Relaxed surfaces of NiSnS (Pca21)

Miller indices refer to the conventional cell with roughly a = 5.9 Å, b = 5.9 Å, c = 5.9 Å. A slab's termination, or an adsorbate's site, needn't be the most stable one. Unless it was free, the lattice is the bulk crystal's, which may come from another functional.

A (112) slab (20 Ni, 20 S and 20 Sn atoms), relaxed in r2SCAN+rVV10 with the first 24 atoms held:
60
Lattice="8.2999 0 0 0.0308 10.16 0 0 0 25.7294" pbc="T T F"
Sn 7.277 2.089 10.832
S 5.181 4.674 10.794
Ni 7.057 5.997 10.823
Sn 1.023 7.229 10.79
S 7.285 9.718 10.819
Ni 3.164 5.786 10.972
Sn 4.102 1.289 11.397
S 2.093 3.803 11.409
Ni 1.001 9.514 11.927
Ni 5.409 9.302 12.076
Sn 0.032 4.639 12.619
S 6.207 7.199 12.598
S 1.015 1.283 13.187
Ni 2.891 2.607 13.217
Sn 5.158 3.839 13.184
S 3.119 6.328 13.213
Sn 3.142 8.859 13.226
Ni 7.299 2.396 13.366
S 6.228 0.412 13.802
Sn 8.268 8.059 13.79
Ni 5.136 6.124 14.321
Ni 1.243 5.912 14.47
Sn 4.167 1.248 15.013
S 2.042 3.809 14.991
S 1.092 8.098 7.411
S 6.251 3.186 7.5
Sn 7.928 1.254 8.034
Sn 3.835 5.125 8.018
Sn 4.345 0.493 8.062
S 3.033 2.723 8.316
Ni 2.108 6.7 8.648
Ni 6.26 4.952 8.724
Ni 2.296 9.16 8.832
S 6.374 7.169 8.925
Sn 0.454 4.793 8.989
Ni 8.009 8.692 8.964
Ni 5.134 2.678 9.478
Ni 1.243 2.499 9.668
Sn 4.214 7.965 10.138
S 1.992 0.49 10.287
Sn 0.91 0.482 15.638
S 7.254 2.941 15.605
Sn 7.288 5.476 15.59
S 5.191 8.053 15.709
Ni 7.054 9.388 15.657
Ni 3.109 9.179 15.816
S 2.025 7.201 16.125
Sn 4.146 4.569 16.161
Ni 0.919 2.797 16.743
Ni 5.379 2.457 16.908
Sn 8.21 7.953 17.442
S 6.212 0.407 17.495
Ni 2.682 5.904 17.698
Sn 3.02 1.698 17.762
Sn 5.007 6.927 18.041
S 0.988 4.658 18.107
Ni 7.304 5.652 18.098
S 2.775 9.421 18.069
S 6.001 3.928 18.611
Sn 7.778 2.023 18.761

A (010) slab (8 Ni, 8 S and 8 Sn atoms), relaxed in r2SCAN+rVV10:
24
Lattice="5.8599 0 0 0 5.8798 0 0 0 24.5721" pbc="T T F"
S 4.903 0.827 7.27
S 1.973 2.113 7.27
Ni 2.919 0.212 7.891
Ni 5.849 2.728 7.891
Sn 3.592 3.678 8.474
Sn 0.662 5.142 8.474
Sn 3.857 0.756 10.181
Sn 0.927 2.184 10.181
Ni 3.123 3.083 11.002
Ni 0.194 5.737 11.002
S 5.257 3.688 11.547
S 2.327 5.132 11.547
S 5.257 0.748 13.025
S 2.327 2.192 13.025
Ni 3.123 0.143 13.57
Ni 0.194 2.797 13.57
Sn 3.857 3.696 14.391
Sn 0.927 5.124 14.391
Sn 3.592 0.738 16.098
Sn 0.662 2.202 16.098
Ni 2.919 3.152 16.681
Ni 5.849 5.668 16.681
S 4.903 3.767 17.302
S 1.973 5.052 17.302

A (100) slab (8 Ni, 8 S and 8 Sn atoms), relaxed in r2SCAN+rVV10:
24
Lattice="5.8581 0 0 0 5.8599 0 0 0 24.5908" pbc="T T F"
S 2.298 2.119 7.18
Sn 5.258 0.914 7.358
Ni 1.687 0.122 7.943
Ni 4.123 2.96 8.164
S 3.632 5.109 8.414
Sn 0.754 3.666 8.513
Sn 0.716 0.798 10.191
S 3.584 2.184 10.153
Ni 4.171 0.054 10.673
Ni 1.638 2.995 10.98
Sn 5.074 3.68 11.531
S 2.212 5.12 11.52
Sn 5.074 0.75 13.059
S 2.212 2.19 13.071
Ni 1.638 0.065 13.611
Ni 4.171 2.984 13.918
Sn 0.716 3.728 14.4
S 3.584 5.114 14.438
Sn 0.754 0.736 16.078
S 3.632 2.179 16.177
Ni 4.123 0.03 16.427
Ni 1.687 3.052 16.648
Sn 5.258 3.844 17.233
S 2.298 5.049 17.411

A (221) slab (24 Ni, 24 S and 24 Sn atoms), relaxed in r2SCAN+rVV10 with the first 26 atoms held:
72
Lattice="8.2999 0 0 -4.1346 12.4328 0 0 0 26.0017" pbc="T T F"
S 6.238 1.033 11.038
S 1.077 10.363 11.052
Ni 5.439 6.489 11.248
Ni 1.032 6.576 11.492
Sn 4.164 12.085 11.543
Sn 1.054 2.765 11.557
S 6.289 4.483 12.003
S -0.985 7.587 11.989
Ni -0.939 9.89 12.074
Ni 2.953 9.976 12.318
Sn 4.229 3.092 12.48
Sn -0.962 12.412 12.466
S 1.077 4.839 13.008
S 2.103 7.942 12.994
Ni 5.439 0.965 13.204
Ni 1.032 1.052 13.448
Sn 4.164 6.561 13.499
Sn -3.08 9.674 13.513
S 7.315 2.063 13.945
Ni -0.939 4.366 14.03
S 2.154 11.392 13.959
Ni 2.953 4.452 14.274
Sn -0.962 6.888 14.422
Sn 0.094 10.001 14.436
S 2.103 2.419 14.95
S -3.058 11.748 14.964
S 4.993 9.276 7.304
S 3.055 6.57 7.39
Sn 5.539 1.378 7.556
S 2.168 2.815 7.914
Sn -0.675 11.091 7.9
Ni 2.2 4.865 8.222
Ni 3.211 8.526 8.282
Ni 4.567 5.412 8.371
Ni -1.529 8.688 8.541
Sn 0.105 1.624 8.618
Sn 3.327 11.061 8.559
S -2.029 6.565 8.994
S 5.209 3.428 9.089
Ni -2.772 12.015 9.436
Sn 0.017 5.126 9.532
Sn 0.94 8.334 9.471
Ni 1.078 12.112 9.552
S 3.228 0.671 9.992
Ni 3.186 2.93 10.044
S -2.045 10.046 10.174
Ni 7.072 3.058 10.36
Sn 3.13 5.509 10.507
Sn 4.147 8.585 10.595
Ni 1.263 7.82 15.26
Sn 5.264 4.19 15.379
Ni 5.177 8.031 15.411
Sn 4.232 1.098 15.543
Ni 3.251 11.265 15.911
S 2.165 5.778 15.979
S 3.05 8.999 16.061
Ni -1.116 11.398 16.264
Sn 0.187 4.232 16.358
Sn 7.354 1.281 16.505
S -1.924 9.376 16.863
Ni 1.447 2.138 17.042
Ni 3.785 5.041 17.234
S 5.035 6.715 17.181
Sn 1.14 10.954 17.345
Ni 5.235 2.67 17.354
Sn -0.198 7.401 17.495
Ni 6.483 5.251 17.621
S 2.138 0.2 18.018
S 3.184 3.125 17.991
Sn 4.562 10.821 18.083
S 6.951 3.344 18.526
Sn 2.488 8.474 18.565

A (221) slab (24 Ni, 24 S and 24 Sn atoms), relaxed in r2SCAN+rVV10 with the first 28 atoms held:
72
Lattice="8.2999 0 0 -4.1346 12.4328 0 0 0 27.0035" pbc="T T F"
S 3.15 0.678 11.549
Ni 3.195 2.981 11.634
S -2.011 10.007 11.563
Ni 7.087 3.067 11.878
Sn 3.173 5.503 12.026
Sn 4.229 8.616 12.04
S 6.238 1.033 12.554
S 1.077 10.363 12.568
Ni 5.439 6.489 12.764
Ni 1.032 6.576 13.008
Sn 1.054 2.765 13.073
Sn 4.164 12.085 13.059
S 6.289 4.483 13.519
S -0.985 7.587 13.505
Ni -0.939 9.89 13.59
Ni 2.953 9.976 13.834
Sn 4.229 3.092 13.996
Sn -0.962 12.412 13.982
S 1.077 4.839 14.524
S 2.103 7.942 14.51
Ni 5.439 0.965 14.72
Ni 1.032 1.052 14.964
Sn 4.164 6.561 15.015
Sn -3.08 9.674 15.028
S 7.315 2.063 15.461
Ni -0.939 4.366 15.546
S 2.154 11.392 15.475
Ni 2.953 4.452 15.79
S 5.255 8.478 8.332
S -2.688 12.28 8.388
S 3.107 6.52 8.926
Sn 5.527 1.46 8.97
Ni -3.14 10.357 9.108
Sn -0.148 10.571 9.116
Ni 3.224 0.512 9.38
S 2.172 2.779 9.43
Ni 3.428 8.545 9.635
Ni 2.264 4.822 9.786
Ni 4.617 5.34 9.884
Ni -1.485 8.558 9.935
Sn 0.023 1.665 10.065
Sn 3.013 11.036 10.107
S 5.228 3.397 10.635
S -2.003 6.501 10.575
Ni -2.848 12.011 10.837
Sn 0.069 5.097 11.047
Sn 1.084 8.256 11.005
Ni 0.974 12.17 11.041
Sn 0.101 9.998 15.934
Sn -0.949 6.861 15.96
S 2.117 2.429 16.464
S -3.033 11.771 16.451
Ni 1.315 7.871 16.718
Ni 5.224 7.968 16.916
Sn 4.255 1.091 16.994
Sn 5.191 4.079 17.048
S 2.058 5.803 17.284
S 3.175 8.939 17.538
Ni 3.284 11.241 17.455
Ni -1.124 11.425 17.716
Sn 7.578 1.307 17.947
Sn 0.047 4.448 18.239
S -1.924 9.374 18.321
Ni 1.567 2.239 18.585
S 5.241 6.418 18.609
Ni 3.401 5.273 18.848
Sn 1.116 10.832 18.794
Sn 0.12 7.8 19.038
S 2.217 0.297 19.45
Sn 4.635 10.846 19.647
S 2.078 3.948 19.845
Sn 3.335 7.747 19.878

A (112) slab (20 Ni, 20 S and 20 Sn atoms), relaxed in r2SCAN+rVV10 with the first 24 atoms held:
60
Lattice="8.2999 0 0 0.0308 10.16 0 0 0 26.7904" pbc="T T F"
Sn 4.102 1.289 11.248
S 2.093 3.803 11.26
Ni 1.001 9.514 11.778
Ni 5.409 9.302 11.927
S 6.207 7.199 12.449
Sn 0.032 4.639 12.47
S 1.015 1.283 13.038
Sn 5.158 3.839 13.035
Ni 2.891 2.607 13.067
S 3.119 6.328 13.063
Sn 3.142 8.859 13.077
Ni 7.299 2.396 13.217
Sn 8.268 8.059 13.641
S 6.228 0.412 13.653
Ni 5.136 6.124 14.171
Ni 1.243 5.912 14.321
S 2.042 3.809 14.842
Sn 4.167 1.248 14.863
Sn 0.993 0.448 15.428
S 5.181 8.053 15.432
S 7.254 2.938 15.457
Sn 7.277 5.469 15.47
Ni 7.057 9.377 15.461
Ni 3.164 9.166 15.61
S 1.144 7.833 7.422
S 6.503 3.142 7.638
Sn 4.242 0.62 7.929
Sn 2.88 5.813 8.143
S 3.083 2.815 8.246
Ni 5.986 5.048 8.531
S 6.248 7.186 8.709
Sn 0.114 4.55 8.787
Ni 2.221 9.015 8.794
Ni 8.034 8.416 8.933
Ni 5.108 2.761 9.381
Ni 1.358 2.523 9.641
S 1.964 0.457 10.121
Sn 4.245 8.018 10.086
S 5.082 4.71 10.549
Sn 7.294 2.044 10.587
Sn 1.041 7.146 10.644
Ni 7.001 6.017 10.655
S 7.29 9.668 10.651
Ni 3.142 5.772 10.809
Sn 4.135 4.583 16.01
S 2.061 7.216 16.051
Ni 0.874 2.766 16.545
Ni 5.386 2.453 16.723
S 6.221 0.401 17.279
Sn 8.308 8.049 17.297
Ni 2.766 5.856 17.641
Sn 2.884 1.885 17.828
Ni 4.311 9.787 17.794
S 0.869 4.707 17.92
Sn 4.956 7.223 17.875
Ni 7.225 5.816 17.959
S 6.075 3.981 18.439
S 2.334 9.645 18.553
Sn 7.928 2.045 18.689
Sn 3.622 4.285 19.43

A (301) slab (24 Ni, 24 S and 24 Sn atoms), relaxed in r2SCAN+rVV10 with the first 30 atoms held:
72
Lattice="5.8581 0 0 0 18.5368 0 0 0 26.011" pbc="T T F"
Sn 5.085 10.194 10.857
S 2.217 14.822 10.856
Ni 1.647 9.352 11.22
Sn 0.773 6.955 11.303
S 2.217 11.584 11.301
Ni 1.647 0.011 11.436
Sn 0.773 3.704 11.787
S 3.641 8.333 11.785
Ni 4.211 2.862 12.149
Sn 5.085 0.465 12.232
S 3.641 5.094 12.23
Ni 4.211 12.058 12.365
S 2.217 1.843 12.715
Sn 5.085 15.751 12.716
Ni 1.647 14.909 13.079
Sn 0.773 12.513 13.161
S 2.217 17.141 13.159
Ni 1.647 5.568 13.295
Sn 0.773 9.261 13.646
S 3.641 13.89 13.644
Ni 4.211 8.419 14.008
Sn 5.085 6.023 14.091
S 3.641 10.652 14.089
Ni 4.211 17.615 14.224
Sn 5.085 2.771 14.575
S 2.217 7.4 14.573
Ni 1.647 1.929 14.937
S 2.217 4.162 15.018
Sn 0.773 18.07 15.02
Ni 1.647 11.126 15.154
Sn 1.402 14.212 7.428
S 2.342 0.433 7.541
Sn 5.308 17.661 7.456
Ni 1.782 16.808 7.691
S 3.699 15.779 7.947
Sn 0.522 11.163 8.085
Sn 4.379 7.799 8.391
S 3.46 12.5 8.373
Ni 4.011 10.347 8.591
Ni 4.153 0.899 8.759
S 2.081 9.278 8.944
Sn 5.313 4.766 8.997
Sn 0.805 1.429 9.334
S 2.32 5.956 9.429
Ni 1.765 3.803 9.502
Ni 1.619 12.974 9.641
S 3.729 2.829 9.797
Sn 0.754 16.653 10.016
Sn 5.03 13.428 10.198
Ni 4.177 15.863 10.244
S 3.604 18.077 10.424
Ni 4.211 6.495 10.585
S 3.625 0.907 15.426
Sn 0.783 14.822 15.592
Ni 4.17 14.041 15.784
Ni 3.612 9.933 16.084
Sn 5.259 11.8 16.102
S 3.704 16.213 16.05
Ni 4.229 4.63 16.161
S 2.283 12.996 16.436
Sn 5.175 8.133 16.539
Ni 1.768 7.542 16.739
Ni 1.723 16.829 16.934
Ni 2.38 3.144 16.976
Sn 0.768 5.135 17.045
S 1.846 9.736 17.174
Sn 0.738 1.42 17.534
S 3.577 6.451 17.461
Ni 4.049 1.11 17.593
Sn 5.164 17.092 17.983
S 4.148 3.26 18.073
S 2.513 18.25 18.443

A (212) slab (24 Ni, 24 S and 24 Sn atoms), relaxed in r2SCAN+rVV10 with the first 27 atoms held:
72
Lattice="8.3012 0 0 4.1365 12.4296 0 0 0 25.7752" pbc="T T F"
S 4.157 1.005 10.772
Sn 5.202 4.164 10.811
Ni 4.035 11.22 11.052
Ni 8.347 11.167 11.204
S 7.282 5.527 11.289
Sn 8.297 8.58 11.259
S 1.063 0.654 11.765
Sn 2.078 3.823 11.775
Ni 6.117 7.422 11.909
Ni 10.429 7.369 12.06
Sn 7.284 2.014 12.25
S 10.376 11.4 12.253
S 4.157 6.527 12.729
Sn 5.202 9.686 12.767
Ni 8.199 4.313 13.009
Sn 4.16 1.672 13.215
Ni 4.21 4.259 13.16
S 7.282 11.048 13.245
S 9.364 6.176 13.721
Sn 10.379 9.345 13.731
Ni 1.981 0.515 13.865
Ni 6.293 0.461 14.016
S 6.24 4.492 14.209
Sn 7.284 7.535 14.206
Sn 1.066 2.778 14.723
S 4.157 12.049 14.685
Ni 8.199 9.834 14.965
Sn 5.079 8.952 7.119
S 3.415 7.053 7.296
S 1.422 0.144 7.729
S 4.927 1.726 7.839
S 8.738 7.854 8.01
Ni 10.641 8.89 7.97
Sn 6.424 5.572 8.076
Sn 3.172 3.397 8.443
Ni 4.076 10.957 8.35
Sn 9.359 10.955 8.622
Ni 3.363 0.272 8.693
Sn 8.461 2.363 8.795
Ni 6.85 8.183 8.913
Ni 4.009 5.736 9.078
S 7.112 0.004 9.501
Ni 8.406 6.436 9.616
Sn 6.23 10.657 9.717
Ni 6.044 1.915 9.882
S 5.143 7.477 9.942
Ni 2.173 1.822 10.248
S 2.094 5.903 10.301
Sn 3.126 8.997 10.301
S 3.141 4.146 15.144
Ni 4.221 9.766 15.12
Sn 4.17 7.145 15.264
S 9.347 11.687 15.578
Sn 6.293 2.429 15.72
Ni 10.269 5.968 15.79
Ni 6.328 5.949 15.988
Sn 3.231 0.761 16.138
S 6.24 9.951 16.152
Sn 9.49 8.241 16.639
S 8.34 5.088 16.729
Ni 4.086 2.993 16.898
Ni 8.483 2.853 17.026
S 11.492 9.711 17.17
Sn 0.09 0.178 17.272
Ni 10.14 11.342 17.566
S 5.235 4.783 17.674
Sn 6.729 7.851 17.69
Ni 6.54 11.436 17.66
S 2.117 2.806 18.113
Sn 2.747 5.332 18.167
Sn 5.494 1.723 18.701
S 8.36 11.848 18.739

A (311) slab (24 Ni, 24 S and 24 Sn atoms), relaxed in r2SCAN+rVV10 with the first 30 atoms held:
72
Lattice="8.2858 0 0 4.1391 13.7494 0 0 0 24.7997" pbc="T T F"
S 6.211 3.132 10.509
Sn 10.341 9.981 10.498
S 11.415 13.461 10.478
Ni 5.358 0.986 10.573
Ni 3.026 7.628 10.683
Ni 7.428 7.959 10.779
Ni 0.957 0.85 10.89
Sn 3.152 2.222 10.916
S 4.139 5.624 10.933
Sn 8.269 12.49 10.96
Sn 9.365 4.732 11.378
S 9.346 7.224 11.825
S 7.274 9.716 12.249
Sn 6.2 6.236 12.27
Ni 5.355 10.991 12.345
S 6.208 13.136 12.281
Ni 7.171 3.883 12.455
Ni 3.286 4.214 12.551
S 8.283 1.879 12.704
Sn 4.128 8.745 12.731
Ni 9.24 10.855 12.661
Sn 11.435 12.227 12.688
Sn 5.224 0.987 13.149
S 5.204 3.479 13.597
Sn 2.058 2.491 14.042
S 3.132 5.971 14.021
Ni 9.5 7.246 14.116
S 10.353 9.391 14.052
Ni 3.029 0.138 14.227
Ni 7.43 0.469 14.322
S 4.483 12.564 7.221
Sn 4.534 6.024 7.304
Sn 11.086 9.72 7.395
Sn 9.251 12.041 7.852
S 5.606 0.794 7.985
S 3.015 3.813 8.025
Ni 7.747 0.388 8.448
Ni 3.95 1.998 8.502
Sn 2.149 0.088 8.578
S 2.301 6.672 8.658
Ni 9.486 4.804 8.839
S 7.614 9.405 8.788
Ni 9.368 8.342 8.861
Ni 7.076 11.479 9.045
Ni 11.617 11.686 9.044
Sn 7.182 5.963 9.098
Sn 8.352 2.642 9.168
Ni 4.671 4.191 9.388
Sn 5.176 8.411 9.51
S 5.164 10.929 10.074
Ni 5.1 7.104 14.454
Sn 7.31 8.444 14.53
S 8.299 11.902 14.503
Sn 8.168 5.043 14.601
Sn 5.19 10.935 14.978
S 5.219 13.464 15.257
Ni 5.376 3.459 15.784
S 7.189 2.217 15.869
S 6.127 5.629 15.928
Ni 11.212 10.141 15.947
Sn 10.331 12.568 15.909
Ni 9.14 3.186 16.097
Ni 7.476 10.422 16.079
Sn 3.075 4.514 16.213
S 4.223 8.325 16.258
Sn 4.119 1.176 16.353
Sn 10.078 7.39 16.581
S 9.37 9.78 17.205
Ni 5.944 13.601 17.239
S 1.863 1.934 17.595
S 6.497 11.62 17.716
Sn 6.248 9.064 17.921

A (211) slab (20 Ni, 20 S and 20 Sn atoms), relaxed in r2SCAN+rVV10 with the first 23 atoms held:
60
Lattice="8.2858 0 0 -0.0026 10.1601 0 0 0 25.6919" pbc="T T F"
S 7.276 1.297 10.715
Sn 3.152 3.846 10.709
Sn 1.079 6.398 10.726
S 1.06 8.929 10.733
Ni 0.957 2.491 10.922
Sn 6.2 8.034 11.342
Sn 4.13 0.426 11.359
Ni 7.171 5.749 11.935
Ni 3.286 6.092 11.972
S 2.069 1.292 12.547
S 8.283 3.82 12.53
Ni 1.214 9.351 12.985
Sn 7.296 0.467 13.107
Sn 5.224 3.019 13.124
S 5.204 5.551 13.13
S 3.132 8.078 13.113
Ni 5.099 9.272 13.32
Sn 2.058 4.655 13.74
Sn 8.272 7.207 13.757
Ni 3.029 2.371 14.333
Ni 7.43 2.713 14.369
S 4.141 0.441 14.928
S 6.211 8.073 14.945
S 3.43 5.217 7.258
S 8.223 0.433 7.615
S 2.05 7.862 7.734
Sn 7.854 7.495 7.885
S 4.717 2.134 8.238
Ni 2.964 3.407 8.256
Ni 1.674 5.708 8.344
Sn 5.129 9.583 8.257
Ni 6.789 1.724 8.524
Sn 0.039 3.798 8.755
Sn 1.962 1.051 8.956
Ni 4.49 5.392 9.077
Ni 2.992 8.987 9.5
Ni 7.467 9.491 9.56
S 6.265 4.674 10.147
S 4.133 7.197 10.188
Ni 5.373 2.563 10.54
Ni 5.391 5.962 15.364
S 1.068 2.157 15.469
S 7.247 4.654 15.61
Sn 3.175 7.235 15.589
Sn 1.123 9.782 15.559
Ni 0.95 5.877 15.739
Sn 6.242 1.209 16.049
Sn 3.997 3.92 16.2
Ni 7.203 9.166 16.735
Ni 3.333 9.48 16.832
S 0.045 7.292 17.305
S 1.981 4.748 17.438
Ni 1.22 2.64 17.588
Ni 4.819 2.225 17.835
Sn 5.897 6.504 17.807
Sn 7.046 3.534 18
S 2.894 1.212 18.133
S 5.277 8.976 18.05
Sn 8.227 0.613 18.568
Sn 2.015 8.441 18.74

A (012) slab (16 Ni, 16 S and 16 Sn atoms), relaxed in r2SCAN+rVV10 with the first 24 atoms held:
48
Lattice="5.8798 0 0 0 13.0998 0 0 0 23.7597" pbc="T T F"
Sn 5.155 1.589 9.76
S 3.685 4.922 9.783
Sn 3.665 8.139 9.76
S 5.134 11.472 9.783
Ni 5.766 4.06 10.232
Ni 3.054 10.61 10.232
S 0.746 6.195 10.42
S 2.194 12.745 10.42
Sn 2.215 2.973 10.452
Sn 0.725 9.523 10.452
Ni 2.826 6.353 11.379
Ni 0.114 12.903 11.379
Sn 3.665 0.279 12.381
S 5.134 3.611 12.403
Sn 5.155 6.829 12.381
S 3.685 10.161 12.403
Ni 3.054 2.749 12.852
Ni 5.766 9.299 12.852
S 2.194 4.885 13.04
S 0.746 11.435 13.04
Sn 0.725 1.662 13.073
Sn 2.215 8.212 13.073
Ni 0.114 5.042 13.999
Ni 2.826 11.592 13.999
S 4.997 6.449 7.132
S 3.822 12.999 7.132
Sn 3.745 3.159 7.361
Sn 5.075 9.709 7.361
S 0.817 1.117 7.722
S 2.123 7.667 7.722
Ni 3.057 5.644 7.832
Ni 5.762 12.194 7.832
Sn 0.714 4.652 7.859
Sn 2.226 11.202 7.859
Ni 2.837 1.186 8.727
Ni 0.103 7.736 8.727
S 3.446 2.285 15.045
Ni 2.285 4.11 14.99
S 5.373 8.835 15.045
Ni 0.655 10.66 14.99
Ni 5.51 1.68 15.377
Sn 4.098 5.784 15.425
Ni 3.31 8.23 15.377
Sn 4.722 12.334 15.425
Sn 1.804 0.32 15.816
S 0.364 3.635 15.827
Sn 1.136 6.87 15.816
S 2.576 10.185 15.827

A (001) slab (8 Ni, 8 S and 8 Sn atoms), relaxed in r2SCAN+rVV10 with the first 12 atoms held:
24
Lattice="5.8581 0 0 0 5.8798 0 0 0 24.5405" pbc="T T F"
S 2.217 2.194 10.07
S 3.641 5.134 10.07
Ni 1.647 0.114 10.857
Ni 4.211 3.054 10.857
Sn 5.085 0.725 11.541
Sn 0.773 3.665 11.541
S 2.217 0.746 13
S 3.641 3.685 13
Ni 1.647 2.826 13.787
Ni 4.211 5.766 13.787
Sn 5.085 2.215 14.471
Sn 0.773 5.155 14.471
S 2.315 0.92 7.108
S 3.543 3.86 7.108
Ni 1.787 2.859 8.034
Ni 4.071 5.799 8.034
Sn 5.042 2.309 8.448
Sn 0.816 5.249 8.448
S 2.191 2.363 16.114
S 3.667 5.302 16.114
Ni 1.681 0.287 16.572
Ni 4.178 3.227 16.572
Sn 5.249 1.112 17.386
Sn 0.609 4.052 17.386
